Relaxed structures: Pnma Sb2S3(100) on P42/mnm CoF2(100)

2 cells of Sb2S3(100) on 6 of CoF2(100), with [010] along [01-2]; the film is strained by +3.1% and −0.5% in the plane and −1.0% along its normal. The learned potential PET-MAD placed the film on the substrate, for up to three pairs of terminations. DFT then relaxed up to 6 Å on each side of the interface, with the rest of the substrate held and the rest of the film rigid, and the same atoms of each slab alone.

The strained slab of Pnma Sb2S3(100) alone (48 S and 32 Sb atoms), relaxed in r2SCAN+rVV10:
80
Lattice="6.3578 4.6316 0 -6.3578 9.2633 0 0 0 35.84" pbc="T T F"
S -3.222 6.498 7.111
S -0.042 8.813 7.113
Sb -0.681 6.311 7.782
Sb 2.499 8.629 7.783
S -3.251 9.982 7.89
S -0.072 12.299 7.89
S -1.187 3.658 8.877
S 1.991 5.975 8.878
Sb -4.178 7.917 9.04
Sb -0.999 10.233 9.04
Sb 1.65 2.962 9.73
Sb 4.829 5.278 9.731
S -1.194 7.02 10.051
S 1.984 9.336 10.052
S 0.829 0.764 10.764
S 4.008 3.08 10.764
Sb -1.778 4.454 11.121
Sb 1.401 6.771 11.123
S 0.841 4.182 11.758
S 4.02 6.498 11.759
S -3.962 7.696 12.776
S -0.783 10.012 12.776
Sb -3.384 10.251 13.412
Sb -0.205 12.566 13.412
S -0.791 6.575 13.709
S 2.388 8.891 13.709
S 0.379 1.277 14.512
S 3.558 3.593 14.512
Sb -3.112 6.42 14.778
Sb 0.067 8.735 14.778
Sb 0.683 4.317 15.402
Sb 3.862 6.633 15.402
S -2.803 9.457 15.671
S 0.376 11.773 15.671
S -1.628 4.137 16.486
S 1.55 6.453 16.486
Sb -5.401 9.759 16.778
Sb -2.222 12.075 16.778
S 1.533 3.049 17.415
S 4.712 5.365 17.415
S -3.232 6.515 18.441
S -0.053 8.831 18.441
Sb -0.625 6.29 19.085
Sb 2.553 8.606 19.085
S -3.219 9.955 19.372
S -0.04 12.271 19.372
S -1.211 3.674 20.181
S 1.968 5.99 20.181
Sb -4.077 7.798 20.442
Sb -0.898 10.114 20.442
Sb 1.656 2.946 21.07
Sb 4.835 5.262 21.07
S -1.211 7.074 21.348
S 1.968 9.39 21.348
S 0.786 0.807 22.144
S 3.965 3.123 22.144
Sb -1.783 4.465 22.441
Sb 1.396 6.781 22.441
S 0.808 4.218 23.079
S 3.987 6.533 23.079
S -3.925 7.662 24.078
S -0.746 9.977 24.078
Sb -3.343 10.256 24.733
Sb -0.164 12.571 24.733
S -0.758 6.552 25.097
S 2.421 8.868 25.097
S 0.411 1.215 25.797
S 3.59 3.531 25.797
Sb -3.125 6.463 26.116
Sb 0.054 8.779 26.116
Sb 0.586 4.465 26.804
Sb 3.765 6.781 26.804
S -2.756 9.42 26.965
S 0.423 11.736 26.965
S -1.64 4.176 27.979
S 1.539 6.492 27.979
Sb -5.428 9.789 28.07
Sb -2.249 12.105 28.07
S 1.567 3.01 28.724
S 4.746 5.325 28.724
